Relaxed crystal structures

SrNiRh (Imma), relaxed in r2SCAN:
{"group": "Imma", "cell": {"a": 5.223, "b": 5.474, "c": 7.465}, "sites": [["Sr", "4e", 0, 0.25, 0.6244], ["Ni", "4c", 0.25, 0.25, 0.25], ["Rh", "4a", 0, 0, 0]]}

Li2Ni5Si (Pbam), relaxed in r2SCAN:
{"group": "Pbam", "cell": {"a": 4.765, "b": 9.25, "c": 3.768}, "sites": [["Li", "4g", 0.16, 0.1311, 0], ["Ni", "2b", 0, 0, 0.5], ["Ni", "4g", 0.1668, 0.3858, 0], ["Ni", "4h", 0.1183, 0.7414, 0.5], ["Si", "2d", 0, 0.5, 0.5]]}

Li2Ni5Si (P4/mmm), relaxed in r2SCAN:
{"group": "P4/mmm", "cell": {"a": 3.571, "c": 7.001}, "sites": [["Si", "1a", 0, 0, 0], ["Ni", "1c", 0.5, 0.5, 0], ["Ni", "4i", 0, 0.5, 0.225], ["Li", "1b", 0, 0, 0.5], ["Li", "1d", 0.5, 0.5, 0.5]]}

La2Ni2Rh (Immm), relaxed in r2SCAN:
{"group": "Immm", "cell": {"a": 4.661, "b": 4.921, "c": 8.523}, "sites": [["La", "4i", 0, 0, 0.3058], ["Ni", "4g", 0, 0.2452, 0], ["Rh", "2b", 0, 0.5, 0.5]]}

La2Ni2Rh (Cmce), relaxed in r2SCAN:
{"group": "Cmce", "cell": {"a": 4.919, "b": 9.67, "c": 8.251}, "sites": [["La", "8f", 0, 0.1526, 0.4058], ["Rh", "4a", 0, 0, 0], ["Ni", "8e", 0.25, 0.403, 0.25]]}

LiNi6Si4 (P-6m2), relaxed in r2SCAN:
{"group": "P-6m2", "cell": {"a": 6.612, "c": 3.449}, "sites": [["Li", "1a", 0, 0, 0], ["Ni", "3j", 0.5349, 0.4651, 0], ["Ni", "3k", 0.2032, 0.7968, 0.5], ["Si", "1c", "1/3", "2/3", 0], ["Si", "3k", 0.8141, 0.1859, 0.5]]}

MgNiIr (P4322), relaxed in r2SCAN:
{"group": "P4_322", "cell": {"a": 4.959, "c": 7.039}, "sites": [["Mg", "4c", 0.2499, 0.2499, 0.625], ["Ni", "4a", 0, 0.2402, 0], ["Ir", "4b", 0.5, 0.2403, 0]]}
